Relaxed point defects in OsAsP (Pmn21)

Each is one defect in a periodic cell, named by the atoms that it adds and removes. Nearby atoms may have rearranged, and its site needn't be the most stable one. Unless it was free, the lattice is the bulk crystal's, which may come from another functional.

One interstitial Os atom (As16Os17P16, charge -4), loosely relaxed in r2SCAN:
49
Lattice="5.9772 -5.2703 -6.0547 5.9772 5.2703 -6.0547 5.9772 -5.2703 6.0547" pbc="T T T"
Os 10.445 -1.235 -9.087
P 8.994 0.403 -8.241
As 7.462 -2.316 -6.979
As 10.462 -2.205 -6.813
As 13.438 -2.205 -6.815
As 7.469 2.941 -6.79
Os 6.105 -4.161 -6.057
Os 8.983 -4.088 -6.083
Os 11.943 -4.073 -6.075
Os 14.815 -4.079 -6.06
Os 9.239 1.266 -6.086
P 7.497 -5.773 -5.268
Os 6.147 -1.482 -5.251
P 10.479 -5.673 -5.242
P 13.421 -5.693 -5.246
P 16.422 -5.63 -5.245
P 10.509 -0.454 -5.234
P 7.612 0.104 -5.086
As 14.877 -3.165 -3.789
As 8.982 -3.081 -3.818
As 11.929 -3.123 -3.789
As 5.924 2.127 -3.762
As 9.063 2.193 -3.781
As 5.991 -3.121 -3.606
Os 10.467 -6.475 -3.062
Os 13.439 -6.506 -3.059
Os 4.262 -1.259 -3.066
Os 7.486 -6.552 -3.049
Os 10.501 -1.219 -3.027
Os 7.691 -1.149 -3.012
P 8.945 -4.84 -2.252
P 11.924 -4.853 -2.167
P 5.945 0.281 -2.246
P 2.945 0.393 -2.22
P 9.041 0.447 -2.178
P 5.999 -4.983 -2.129
As 10.358 -7.444 -0.779
As 4.521 -2.124 -0.78
As 7.469 -2.143 -0.793
As 10.423 -2.15 -0.744
Os 6.021 -4.088 0.002
Os 8.873 -3.985 -0.032
Os 11.741 -4.013 0.015
P 7.439 -5.703 0.836
P 10.131 -5.719 0.79
As 5.991 -3.091 2.266
As 8.941 -3.082 2.251
Os 7.438 -6.541 3.012
P 6.013 -4.905 3.87

One interstitial Os atom (As16Os17P16, charge +3, atomic moments summing to 0.9 μB), loosely relaxed in r2SCAN:
49
Lattice="5.9772 -5.2703 -6.0547 5.9772 5.2703 -6.0547 5.9772 -5.2703 6.0547" pbc="T T T"
Os 10.45 -1.24 -9.07
P 8.972 0.413 -8.257
As 7.504 -2.311 -6.978
As 10.453 -2.169 -6.787
As 13.457 -2.169 -6.787
As 7.477 3.106 -6.792
Os 5.978 1.259 -6.05
Os 9.002 1.253 -6.054
Os 5.976 -4.125 -6.05
Os 8.97 -4.047 -6.05
Os 11.955 -4.018 -6.049
Os 14.94 -4.05 -6.049
Os 5.977 -1.513 -5.311
P 7.498 -5.701 -5.217
P 10.479 -5.656 -5.221
P 13.432 -5.657 -5.221
P 16.413 -5.703 -5.218
P 10.478 -0.43 -5.207
P 7.639 -0.107 -4.99
As 8.982 -3.106 -3.762
As 11.955 -3.099 -3.764
As 14.928 -3.107 -3.762
As 8.994 2.188 -3.75
As 5.979 2.195 -3.744
As 5.977 -3.195 -3.577
Os 10.461 -6.495 -3.059
Os 13.451 -6.495 -3.058
Os 7.484 -6.509 -3.015
Os 4.483 -1.212 -2.988
Os 7.471 -1.213 -2.988
Os 10.453 -1.239 -3.014
P 8.961 -4.857 -2.202
P 11.956 -4.857 -2.211
P 2.961 0.404 -2.171
P 8.991 0.403 -2.171
P 5.977 -4.992 -2.087
P 5.976 0.44 -2.145
As 10.427 -7.582 -0.924
As 7.448 -2.15 -0.702
As 10.453 -2.165 -0.739
As 4.505 -2.15 -0.701
Os 5.977 -4.076 0.026
Os 8.929 -4.017 0.001
P 7.455 -5.7 0.847
P 10.295 -5.376 1.066
As 5.978 -3.113 2.282
As 8.941 -3.082 2.304
Os 7.478 -6.509 3.041
P 5.976 -4.899 3.862

One interstitial Os atom (As16Os17P16, charge +1, atomic moments summing to 0.9 μB), loosely relaxed in r2SCAN:
49
Lattice="5.9772 -5.2703 -6.0547 5.9772 5.2703 -6.0547 5.9772 -5.2703 6.0547" pbc="T T T"
Os 10.447 -1.239 -9.066
P 8.961 0.412 -8.258
As 7.455 -2.316 -6.962
As 10.446 -2.175 -6.785
As 13.462 -2.175 -6.784
As 7.474 3.111 -6.787
Os 11.953 -4.029 -6.055
Os 9.003 1.256 -6.052
Os 8.97 -4.051 -6.05
Os 14.936 -4.053 -6.05
Os 5.978 1.281 -6.04
Os 5.978 -1.475 -5.278
P 7.495 -5.696 -5.206
P 10.474 -5.661 -5.223
P 13.433 -5.661 -5.223
P 16.413 -5.698 -5.207
P 10.482 -0.428 -5.209
P 7.657 -0.122 -4.986
As 8.99 -3.113 -3.768
As 11.955 -3.105 -3.772
As 14.919 -3.113 -3.768
As 5.98 2.181 -3.73
As 9.002 2.191 -3.75
As 5.977 -3.162 -3.614
Os 10.473 -6.501 -3.055
Os 13.442 -6.502 -3.055
Os 7.491 -6.508 -3.01
Os 4.374 -1.205 -2.977
Os 7.58 -1.205 -2.977
Os 10.466 -1.238 -3.016
P 8.974 -4.857 -2.203
P 11.957 -4.859 -2.199
P 2.939 0.416 -2.166
P 5.976 0.392 -2.171
P 9.014 0.416 -2.165
P 5.978 -4.974 -2.1
As 10.473 -7.586 -0.906
As 10.457 -2.16 -0.733
As 4.497 -2.149 -0.72
As 7.456 -2.149 -0.721
Os 11.952 -9.421 -0.008
Os 5.977 -4.077 0.022
Os 8.928 -4.015 0.002
P 7.451 -5.698 0.846
P 10.278 -5.392 1.069
As 5.979 -3.106 2.263
As 8.934 -3.08 2.305
Os 7.465 -6.508 3.039
P 5.976 -4.897 3.851

One interstitial Os atom (As16Os17P16, charge -1, atomic moments summing to 0.8 μB), loosely relaxed in r2SCAN:
49
Lattice="5.9772 -5.2703 -6.0547 5.9772 5.2703 -6.0547 5.9772 -5.2703 6.0547" pbc="T T T"
Os 10.45 -1.245 -9.064
P 8.965 0.425 -8.269
As 7.518 -2.232 -6.878
As 10.469 -2.184 -6.788
As 13.456 -2.185 -6.789
As 7.459 3.094 -6.775
Os 11.955 -4.058 -6.058
Os 14.944 -4.054 -6.052
Os 9.028 1.269 -6.062
Os 9.023 -4.057 -6.042
P 7.486 -5.664 -5.212
P 10.476 -5.673 -5.226
P 13.443 -5.659 -5.222
P 16.423 -5.698 -5.206
Os 5.897 -1.462 -5.222
P 10.505 -0.42 -5.209
P 7.731 -0.272 -5.102
As 9.027 -3.13 -3.773
As 11.956 -3.111 -3.781
As 14.898 -3.112 -3.778
As 8.993 2.188 -3.769
As 5.983 2.147 -3.726
As 5.977 -3.095 -3.559
Os 10.47 -6.505 -3.054
Os 7.484 -6.507 -3.012
Os 13.437 -6.486 -3.042
Os 4.247 -1.202 -2.969
Os 7.695 -1.223 -3.012
Os 10.493 -1.227 -3.018
P 8.974 -4.861 -2.202
P 11.946 -4.859 -2.192
P 5.987 0.291 -2.206
P 2.907 0.438 -2.153
P 9.026 0.429 -2.179
P 5.975 -4.96 -2.111
As 10.484 -7.578 -0.904
As 10.465 -2.168 -0.733
As 4.478 -2.141 -0.736
As 7.472 -2.138 -0.746
Os 11.909 -9.407 -0.002
Os 5.982 -4.063 0.018
Os 8.914 -4.003 0
Os 11.934 -3.991 0.018
P 7.435 -5.695 0.847
P 10.225 -5.387 1.092
As 5.982 -3.093 2.274
As 8.918 -3.068 2.31
Os 7.431 -6.5 3.044
P 5.971 -4.881 3.874

One interstitial Os atom (As16Os17P16, charge -3, atomic moments summing to 0.9 μB), loosely relaxed in r2SCAN:
49
Lattice="5.9772 -5.2703 -6.0547 5.9772 5.2703 -6.0547 5.9772 -5.2703 6.0547" pbc="T T T"
Os 10.445 -1.235 -9.091
P 8.972 0.396 -8.258
As 7.456 -2.316 -6.987
As 10.459 -2.202 -6.817
As 13.435 -2.201 -6.814
As 7.465 3.024 -6.806
Os 6.096 -4.151 -6.058
Os 8.981 -4.08 -6.083
Os 11.943 -4.075 -6.081
Os 14.815 -4.082 -6.061
Os 9.147 1.263 -6.077
P 13.418 -5.698 -5.252
Os 6.134 -1.476 -5.251
P 7.497 -5.744 -5.25
P 10.473 -5.672 -5.244
P 16.424 -5.631 -5.247
P 10.502 -0.446 -5.234
P 7.671 -0.004 -5.012
As 14.87 -3.16 -3.792
As 8.996 -3.095 -3.813
As 11.937 -3.12 -3.802
As 5.943 2.13 -3.761
As 9.041 2.197 -3.769
As 5.982 -3.12 -3.607
Os 10.464 -6.477 -3.065
Os 13.435 -6.514 -3.071
Os 4.26 -1.257 -3.066
Os 7.479 -6.54 -3.041
Os 7.706 -1.174 -2.998
Os 10.504 -1.225 -3.028
P 11.941 -4.862 -2.2
P 8.951 -4.841 -2.247
P 5.948 0.275 -2.244
P 2.946 0.401 -2.221
P 9.044 0.441 -2.171
P 5.987 -4.973 -2.132
As 10.355 -7.445 -0.785
As 7.471 -2.151 -0.782
As 4.503 -2.134 -0.781
As 10.45 -2.167 -0.737
Os 5.993 -4.077 -0.001
Os 8.889 -3.989 -0.032
Os 11.863 -4.009 -0.004
P 7.431 -5.696 0.827
P 10.134 -5.709 0.797
As 8.947 -3.089 2.25
As 5.977 -3.096 2.262
Os 7.435 -6.523 3.013
P 6.003 -4.894 3.869

One interstitial As atom (As17Os16P16, charge +1), loosely relaxed in r2SCAN:
49
Lattice="5.9772 -5.2703 -6.0547 5.9772 5.2703 -6.0547 5.9772 -5.2703 6.0547" pbc="T T T"
Os 10.24 -1.231 -9.138
P 8.903 0.445 -8.267
P 11.955 -0.511 -7.548
As 7.482 3.051 -6.862
As 7.477 -2.163 -6.846
As 10.418 -2.179 -6.778
As 13.492 -2.177 -6.779
Os 8.941 -4.071 -6.076
Os 14.97 -4.068 -6.078
Os 11.955 -4.017 -6.094
Os 8.981 1.241 -6.08
P 7.599 -5.751 -5.352
P 16.307 -5.751 -5.352
P 10.497 -5.674 -5.264
P 13.417 -5.674 -5.264
P 7.481 -0.363 -5.262
P 10.417 -0.388 -5.171
As 5.977 -2.646 -4.133
As 8.971 -3.097 -3.784
As 11.954 -3.091 -3.806
As 14.939 -3.096 -3.784
As 9.022 2.162 -3.792
As 5.978 2.266 -3.78
As 5.978 -4.852 -3.502
Os 7.694 -6.499 -3.083
Os 4.459 -1.181 -3.052
Os 7.496 -1.181 -3.052
Os 10.501 -6.469 -3.046
Os 13.407 -6.471 -3.046
Os 10.45 -1.236 -3.041
P 9.028 -4.823 -2.211
P 11.954 -4.832 -2.213
P 2.967 0.428 -2.213
P 8.985 0.428 -2.215
P 5.975 0.475 -2.234
As 10.456 -7.431 -0.791
As 4.529 -2.193 -0.789
As 7.424 -2.193 -0.789
As 10.448 -2.219 -0.807
Os 11.955 -9.344 -0.071
Os 8.951 -4.028 -0.024
Os 11.956 -4.011 -0.027
Os 5.978 -4.077 0.066
P 10.452 -5.632 0.793
P 7.517 -5.657 0.885
As 5.977 -3.084 2.296
As 8.91 -3.108 2.265
Os 7.482 -6.505 3.013
P 5.976 -4.894 3.823

One interstitial As atom (As17Os16P16, charge +3), loosely relaxed in r2SCAN:
49
Lattice="5.9772 -5.2703 -6.0547 5.9772 5.2703 -6.0547 5.9772 -5.2703 6.0547" pbc="T T T"
P 10.489 0.761 -10.192
Os 10.463 -1.239 -9.096
P 8.896 0.359 -8.107
As 10.488 -2.175 -6.761
As 7.496 -2.177 -6.736
As 13.481 -2.189 -6.744
As 7.504 3.112 -6.737
Os 5.965 -4.1 -6.002
Os 15.008 -4.098 -6.003
Os 8.984 -4.034 -6.016
Os 11.982 -4.037 -6.016
Os 6.022 1.209 -6.022
Os 8.999 1.228 -6
P 7.547 -5.702 -5.173
P 10.485 -5.672 -5.178
P 13.434 -5.684 -5.162
P 7.524 -0.397 -5.161
P 10.496 -0.395 -5.194
As 11.986 -3.106 -3.753
As 6.014 2.163 -3.752
As 8.998 -3.104 -3.75
As 6.116 -2.952 -3.702
As 9.029 2.179 -3.734
As 14.868 -3.002 -3.638
Os 7.536 -6.553 -3.001
Os 10.495 -6.487 -2.971
Os 13.475 -6.504 -2.973
Os 4.516 -1.194 -2.982
Os 10.494 -1.249 -3.027
Os 7.561 -1.147 -2.953
P 9.004 -4.877 -2.166
P 11.983 -4.868 -2.164
P 3.01 0.424 -2.153
P 6.017 0.427 -2.154
P 9.033 0.431 -2.19
As 6.123 -4.87 -2.059
As 10.488 -2.458 -0.961
As 10.484 -7.416 -0.694
As 4.515 -2.148 -0.693
As 7.502 -2.144 -0.667
Os 8.978 -4.063 0.037
Os 6.009 -4.008 0.116
P 10.479 -0.713 0.446
P 7.481 -5.673 0.896
P 10.489 -5.668 0.897
As 8.976 -3.111 2.307
As 5.99 -3.081 2.354
Os 7.451 -6.431 3.102
P 5.986 -4.852 3.875

One interstitial As atom (As17Os16P16, charge +5), loosely relaxed in r2SCAN:
49
Lattice="5.9772 -5.2703 -6.0547 5.9772 5.2703 -6.0547 5.9772 -5.2703 6.0547" pbc="T T T"
P 11.967 -0.063 -10.256
Os 10.459 -1.239 -9.077
P 8.949 0.425 -8.198
As 7.492 2.989 -6.858
As 7.495 -2.138 -6.741
As 10.48 -2.143 -6.734
As 13.437 -2.143 -6.734
Os 5.979 -4.062 -6.009
Os 8.977 -4.003 -6.025
Os 11.959 -4.024 -6.009
Os 14.939 -4.003 -6.024
Os 5.984 1.243 -6
Os 8.99 1.229 -6.001
P 7.799 -5.811 -5.393
P 16.124 -5.808 -5.386
P 7.495 -0.387 -5.162
P 10.475 -0.383 -5.15
P 10.517 -5.653 -5.143
P 13.402 -5.654 -5.145
As 5.982 -2.891 -3.764
As 8.972 -3.087 -3.729
As 11.959 -3.093 -3.73
As 14.946 -3.087 -3.729
As 5.984 2.092 -3.713
As 9.008 2.162 -3.732
Os 7.491 -6.509 -3.023
Os 10.463 -6.471 -2.96
Os 13.461 -6.472 -2.962
Os 4.474 -1.195 -2.966
Os 7.49 -1.193 -2.967
Os 10.46 -1.23 -2.987
P 2.988 0.44 -2.167
P 8.975 0.44 -2.166
P 8.996 -4.843 -2.14
P 11.961 -4.844 -2.145
P 5.981 0.408 -2.116
As 5.979 -4.783 -1.963
As 10.45 -2.277 -0.801
As 10.444 -7.407 -0.685
As 4.489 -2.13 -0.663
As 7.478 -2.129 -0.666
Os 8.954 -4.04 0.055
Os 5.984 -3.967 0.179
P 7.472 -5.654 0.905
P 10.45 -5.657 0.894
As 8.938 -3.107 2.323
As 5.983 -3.068 2.411
Os 7.48 -6.501 3.069
P 5.981 -4.884 3.885

One interstitial As atom (As17Os16P16, charge -1), loosely relaxed in r2SCAN:
49
Lattice="5.9772 -5.2703 -6.0547 5.9772 5.2703 -6.0547 5.9772 -5.2703 6.0547" pbc="T T T"
Os 10.243 -1.182 -9.136
P 8.893 0.49 -8.265
P 11.953 -0.452 -7.569
As 7.459 3.08 -6.853
As 7.476 -2.118 -6.815
As 10.445 -2.144 -6.776
As 13.462 -2.144 -6.776
Os 8.934 -4.024 -6.063
Os 11.955 -4.017 -6.102
Os 14.974 -4.021 -6.064
Os 5.976 1.274 -6.05
Os 8.978 1.286 -6.074
P 7.599 -5.707 -5.346
P 16.308 -5.707 -5.346
P 10.487 -5.637 -5.259
P 13.424 -5.638 -5.261
P 7.526 -0.338 -5.229
P 10.439 -0.329 -5.165
As 5.977 -2.471 -3.972
As 9.018 -3.067 -3.782
As 11.955 -3.059 -3.814
As 14.891 -3.067 -3.781
As 9.026 2.212 -3.782
As 5.976 2.269 -3.75
As 5.976 -4.752 -3.564
Os 7.686 -6.451 -3.082
Os 4.223 -1.148 -3.051
Os 7.731 -1.147 -3.051
Os 10.503 -6.434 -3.031
Os 13.404 -6.435 -3.033
Os 10.505 -1.177 -3.03
P 5.977 0.34 -2.281
P 9.035 -4.78 -2.211
P 11.952 -4.803 -2.199
P 2.914 0.503 -2.195
P 9.038 0.503 -2.196
As 10.453 -7.387 -0.759
As 10.467 -2.191 -0.798
As 4.487 -2.139 -0.81
As 7.463 -2.139 -0.811
Os 11.952 -9.273 -0.015
Os 5.975 -4.013 0.042
Os 8.95 -3.984 -0.019
P 10.404 -5.608 0.826
P 7.491 -5.6 0.889
As 8.903 -3.059 2.274
As 5.977 -3.027 2.293
Os 7.427 -6.449 3.023
P 5.977 -4.825 3.855

One interstitial As atom (As17Os16P16, charge -3), loosely relaxed in r2SCAN:
49
Lattice="5.9772 -5.2703 -6.0547 5.9772 5.2703 -6.0547 5.9772 -5.2703 6.0547" pbc="T T T"
Os 10.383 -1.287 -9.073
Os 13.196 -1.31 -9.096
P 8.957 0.396 -8.231
As 7.467 2.979 -6.893
As 10.456 -2.317 -6.761
As 7.414 -2.164 -6.798
As 13.431 -2.186 -6.791
Os 14.963 -4.074 -6.064
Os 8.714 -4.087 -5.991
Os 12.149 -4.047 -6.032
Os 8.967 1.224 -6.037
P 10.534 -0.393 -5.253
P 13.49 -5.729 -5.235
P 16.381 -5.715 -5.222
P 10.484 -5.566 -5.215
P 7.39 -0.377 -5.228
As 9.051 -2.308 -4.113
As 12.036 -3.121 -3.783
As 14.958 -3.101 -3.788
As 5.879 2.117 -3.763
As 5.814 -3.102 -3.747
As 8.967 2.255 -3.73
As 7.952 -4.3 -3.588
Os 7.215 -1.156 -3.052
Os 10.693 -6.534 -3.008
Os 13.482 -6.497 -3.014
Os 4.397 -1.16 -2.968
Os 10.743 -1.191 -3.023
P 8.978 0.298 -2.267
P 12.011 -4.842 -2.205
P 2.938 0.424 -2.157
P 5.769 -4.897 -2.146
P 5.913 0.448 -2.138
P 9.086 -5.282 -1.988
As 7.456 -2.181 -0.81
As 10.466 -2.185 -0.788
As 10.5 -7.485 -0.735
As 4.461 -2.121 -0.685
Os 11.91 -9.358 -0.01
Os 8.968 -4.099 -0.008
Os 5.972 -4.03 -0.019
Os 11.918 -4.042 -0.018
P 1.315 -0.615 0.686
P 7.477 -5.673 0.838
P 10.452 -5.676 0.864
As 6.033 -3.109 2.264
As 8.919 -3.109 2.28
Os 7.523 -6.502 3.022
P 6.057 -4.809 3.862

One interstitial As atom (As17Os16P16, charge +2, atomic moments summing to 0.8 μB), loosely relaxed in r2SCAN:
49
Lattice="5.9772 -5.2703 -6.0547 5.9772 5.2703 -6.0547 5.9772 -5.2703 6.0547" pbc="T T T"
Os 10.241 -1.232 -9.125
P 8.904 0.447 -8.263
P 11.954 -0.425 -7.61
As 7.484 3.039 -6.87
As 7.473 -2.163 -6.84
As 10.401 -2.179 -6.772
As 13.508 -2.179 -6.773
Os 8.95 -4.055 -6.078
Os 14.957 -4.054 -6.079
Os 11.954 -4.012 -6.088
Os 8.98 1.242 -6.076
P 7.642 -5.771 -5.36
P 16.267 -5.771 -5.36
P 10.507 -5.673 -5.251
P 13.403 -5.674 -5.251
P 7.486 -0.361 -5.252
P 10.411 -0.394 -5.175
As 5.978 -2.638 -4.106
As 8.975 -3.096 -3.779
As 11.956 -3.091 -3.801
As 14.937 -3.095 -3.779
As 9.023 2.161 -3.788
As 5.978 2.26 -3.771
As 5.977 -4.887 -3.648
Os 7.691 -6.501 -3.07
Os 10.501 -6.469 -3.042
Os 13.41 -6.472 -3.042
Os 4.458 -1.182 -3.042
Os 7.5 -1.182 -3.043
Os 10.454 -1.235 -3.039
P 9.028 -4.822 -2.208
P 11.955 -4.835 -2.208
P 2.968 0.432 -2.214
P 8.987 0.432 -2.215
P 5.978 0.475 -2.228
As 10.457 -7.432 -0.785
As 4.523 -2.187 -0.776
As 7.431 -2.187 -0.776
As 10.446 -2.231 -0.815
Os 11.953 -9.345 -0.041
Os 5.977 -4.095 0.05
Os 8.951 -4.029 -0.021
Os 11.955 -4.013 -0.023
P 10.446 -5.63 0.803
P 7.522 -5.664 0.879
As 5.977 -3.087 2.294
As 8.91 -3.111 2.267
Os 7.48 -6.504 3.015
P 5.977 -4.892 3.822

One interstitial As atom (As17Os16P16, charge +4, atomic moments summing to 0.9 μB), loosely relaxed in r2SCAN:
49
Lattice="5.9772 -5.2703 -6.0547 5.9772 5.2703 -6.0547 5.9772 -5.2703 6.0547" pbc="T T T"
P 11.96 -0.143 -10.229
Os 10.335 -1.228 -9.092
P 8.922 0.442 -8.204
As 10.465 -2.134 -6.751
As 13.456 -2.134 -6.751
As 7.498 3.009 -6.847
As 7.48 -2.147 -6.737
Os 5.982 -4.089 -5.979
Os 8.984 -3.995 -6.029
Os 11.961 -4.013 -6.018
Os 14.938 -3.994 -6.029
Os 8.985 1.233 -6.004
Os 5.982 1.264 -6
P 7.831 -5.806 -5.368
P 16.091 -5.807 -5.37
P 7.483 -0.381 -5.164
P 10.465 -0.387 -5.153
P 10.531 -5.65 -5.148
P 13.393 -5.65 -5.148
As 8.98 -3.077 -3.735
As 11.961 -3.082 -3.734
As 14.942 -3.077 -3.734
As 5.982 -2.925 -3.742
As 5.984 2.142 -3.699
As 9.021 2.155 -3.732
Os 7.609 -6.498 -3.037
Os 10.489 -6.467 -2.963
Os 13.431 -6.469 -2.962
Os 4.478 -1.196 -2.969
Os 7.488 -1.197 -2.968
Os 10.462 -1.226 -2.986
P 2.988 0.441 -2.167
P 8.976 0.44 -2.167
P 9.019 -4.827 -2.15
P 11.96 -4.831 -2.142
P 5.983 0.423 -2.129
As 5.982 -4.864 -1.961
As 10.443 -2.263 -0.794
As 10.463 -7.416 -0.683
As 4.494 -2.138 -0.669
As 7.471 -2.138 -0.669
Os 8.956 -4.037 0.05
Os 5.982 -3.986 0.173
P 7.478 -5.657 0.902
P 10.459 -5.651 0.891
As 8.923 -3.116 2.323
As 5.983 -3.077 2.408
Os 7.482 -6.496 3.07
P 5.982 -4.888 3.9

One interstitial P atom (As16Os16P17, charge +1), relaxed in r2SCAN:
49
Lattice="5.9772 -5.2703 -6.0547 5.9772 5.2703 -6.0547 5.9772 -5.2703 6.0547" pbc="T T T"
Os 10.252 -1.193 -9.106
P 8.885 0.457 -8.256
P 11.952 -0.007 -7.906
As 7.492 3.022 -6.881
As 10.418 -2.154 -6.788
As 7.488 -2.145 -6.803
As 13.466 -2.126 -6.787
Os 9.002 -4.036 -6.073
Os 11.919 -4.014 -6.078
Os 14.714 -4.024 -6.076
Os 8.972 1.236 -6.06
Os 6.203 -4.072 -6.023
P 7.765 -5.807 -5.38
P 16.238 -5.628 -5.415
P 10.524 -5.676 -5.217
P 13.365 -5.698 -5.223
P 7.481 -0.378 -5.222
P 10.428 -0.391 -5.189
P 5.976 -5.18 -3.977
As 6.001 -2.846 -3.933
As 9.003 -3.084 -3.774
As 11.931 -3.072 -3.787
As 14.881 -3.097 -3.804
As 9.004 2.157 -3.773
As 5.964 2.238 -3.738
Os 7.672 -6.47 -3.073
Os 10.503 -6.5 -3.033
Os 13.403 -6.478 -3.025
Os 4.465 -1.235 -3.047
Os 7.482 -1.218 -3.027
Os 10.452 -1.197 -3.007
P 9.054 -4.825 -2.198
P 11.94 -4.845 -2.192
P 3.002 0.425 -2.22
P 5.96 0.442 -2.212
P 8.922 0.447 -2.191
As 4.497 -2.184 -0.755
As 10.454 -2.206 -0.786
As 10.461 -7.552 -0.732
As 7.448 -2.178 -0.745
Os 5.976 -4.075 0.023
Os 8.969 -4.023 -0.007
Os 11.954 -4.011 -0.005
P 10.457 -5.688 0.789
P 7.507 -5.661 0.858
As 5.985 -3.096 2.307
As 8.936 -3.098 2.273
Os 7.473 -6.491 3.017
P 6.009 -4.865 3.851

One interstitial P atom (As16Os16P17, charge +3), relaxed in r2SCAN:
49
Lattice="5.9772 -5.2703 -6.0547 5.9772 5.2703 -6.0547 5.9772 -5.2703 6.0547" pbc="T T T"
Os 10.26 -1.208 -9.121
P 8.894 0.452 -8.258
P 11.954 -0.022 -7.873
As 7.485 3.026 -6.879
As 7.469 -2.162 -6.81
As 10.417 -2.159 -6.791
As 13.494 -2.159 -6.792
Os 8.969 -4.024 -6.08
Os 11.956 -4.004 -6.081
Os 14.943 -4.023 -6.081
Os 8.972 1.236 -6.065
Os 5.977 -4.106 -6.015
P 7.721 -5.783 -5.38
P 16.191 -5.784 -5.38
P 10.521 -5.66 -5.224
P 13.392 -5.66 -5.225
P 7.477 -0.377 -5.23
P 10.423 -0.402 -5.199
P 5.977 -5.152 -3.928
As 5.976 -2.831 -3.909
As 8.985 -3.089 -3.783
As 11.955 -3.082 -3.793
As 14.924 -3.09 -3.782
As 9.012 2.16 -3.784
As 5.978 2.232 -3.745
Os 7.674 -6.476 -3.066
Os 10.499 -6.472 -3.029
Os 13.408 -6.475 -3.029
Os 4.47 -1.212 -3.027
Os 7.482 -1.213 -3.027
Os 10.453 -1.225 -3.037
P 9.037 -4.815 -2.202
P 11.954 -4.833 -2.194
P 2.982 0.436 -2.217
P 8.969 0.434 -2.218
P 5.976 0.456 -2.214
As 10.464 -7.43 -0.755
As 10.446 -2.244 -0.825
As 4.497 -2.167 -0.741
As 7.458 -2.167 -0.742
Os 5.977 -4.077 0.029
Os 8.96 -4.034 -0.009
Os 11.955 -4.011 -0.007
P 10.456 -5.646 0.826
P 7.51 -5.672 0.855
As 5.977 -3.093 2.308
As 8.921 -3.11 2.271
Os 7.478 -6.495 3.017
P 5.976 -4.888 3.833

One interstitial P atom (As16Os16P17, charge -1), loosely relaxed in r2SCAN:
49
Lattice="5.9772 -5.2703 -6.0547 5.9772 5.2703 -6.0547 5.9772 -5.2703 6.0547" pbc="T T T"
Os 10.237 -1.204 -9.124
P 8.891 0.459 -8.262
P 11.935 -0.322 -7.668
As 7.489 3.05 -6.858
As 10.407 -2.16 -6.786
As 7.502 -2.128 -6.839
As 13.501 -2.146 -6.788
Os 6.209 -4.041 -6.173
Os 8.992 -4.066 -6.082
Os 14.735 -4.053 -6.077
Os 11.916 -4.011 -6.097
Os 8.977 1.244 -6.066
P 7.623 -5.748 -5.36
P 16.365 -5.576 -5.406
P 13.37 -5.708 -5.26
P 10.507 -5.682 -5.25
P 7.478 -0.371 -5.241
P 10.416 -0.388 -5.163
As 6.012 -2.836 -4.062
As 8.989 -3.09 -3.784
As 11.934 -3.071 -3.803
As 14.904 -3.108 -3.807
As 9.002 2.167 -3.778
As 5.963 2.263 -3.765
P 5.958 -5.005 -3.573
Os 7.673 -6.474 -3.078
Os 4.475 -1.226 -3.068
Os 10.497 -6.484 -3.048
Os 13.407 -6.462 -3.042
Os 7.482 -1.206 -3.042
Os 10.445 -1.207 -3.014
P 9.044 -4.819 -2.209
P 11.937 -4.835 -2.211
P 3.004 0.406 -2.22
P 8.923 0.43 -2.19
P 5.96 0.452 -2.237
As 10.459 -7.528 -0.763
As 4.526 -2.208 -0.785
As 7.422 -2.205 -0.777
As 10.45 -2.178 -0.771
Os 8.963 -4.021 -0.018
Os 11.952 -4.007 -0.021
Os 5.973 -4.087 0.094
P 10.464 -5.683 0.773
P 7.521 -5.664 0.878
As 5.985 -3.083 2.304
As 8.929 -3.097 2.265
Os 7.489 -6.51 3.012
P 6.01 -4.876 3.833

One interstitial P atom (As16Os16P17, charge -3), loosely relaxed in r2SCAN:
49
Lattice="5.9772 -5.2703 -6.0547 5.9772 5.2703 -6.0547 5.9772 -5.2703 6.0547" pbc="T T T"
Os 10.437 -1.229 -9.073
P 8.988 0.419 -8.229
As 7.604 -2.447 -6.982
As 10.527 -2.155 -6.794
As 13.44 -2.183 -6.824
As 7.48 3.024 -6.757
Os 14.883 -4.125 -6.07
Os 9.194 -4.039 -6.083
Os 11.985 -4.049 -6.076
Os 9.224 1.258 -6.049
P 7.482 -5.553 -5.291
P 6.285 -1.744 -5.305
P 10.511 -5.699 -5.222
P 13.406 -5.695 -5.23
P 16.352 -5.718 -5.232
P 10.56 -0.448 -5.201
P 7.512 0.107 -5.163
As 11.983 -3.124 -3.77
As 14.882 -3.116 -3.788
As 8.995 -2.979 -3.788
As 5.909 2.209 -3.805
As 9 2.158 -3.763
As 5.823 -3.297 -3.564
Os 7.469 -6.495 -3.057
Os 7.215 -1.258 -3.135
Os 10.445 -6.503 -3.043
Os 13.433 -6.514 -3.022
Os 4.436 -1.247 -3.024
Os 10.676 -1.233 -3.043
P 8.948 -4.807 -2.263
P 8.949 0.222 -2.274
P 11.911 -4.856 -2.172
P 3.026 0.392 -2.195
P 5.916 0.438 -2.224
P 5.988 -5.02 -2.072
As 10.221 -7.488 -0.84
As 7.434 -2.165 -0.784
As 10.429 -2.129 -0.787
As 4.528 -2.139 -0.744
Os 11.734 -9.302 0.04
Os 6.024 -4.077 0.013
Os 8.892 -3.984 -0.043
Os 11.711 -3.977 -0.01
P 7.527 -5.67 0.85
P 10.383 -5.739 0.76
As 8.958 -3.089 2.246
As 5.984 -3.088 2.282
Os 7.507 -6.487 3.039
P 5.983 -4.836 3.872
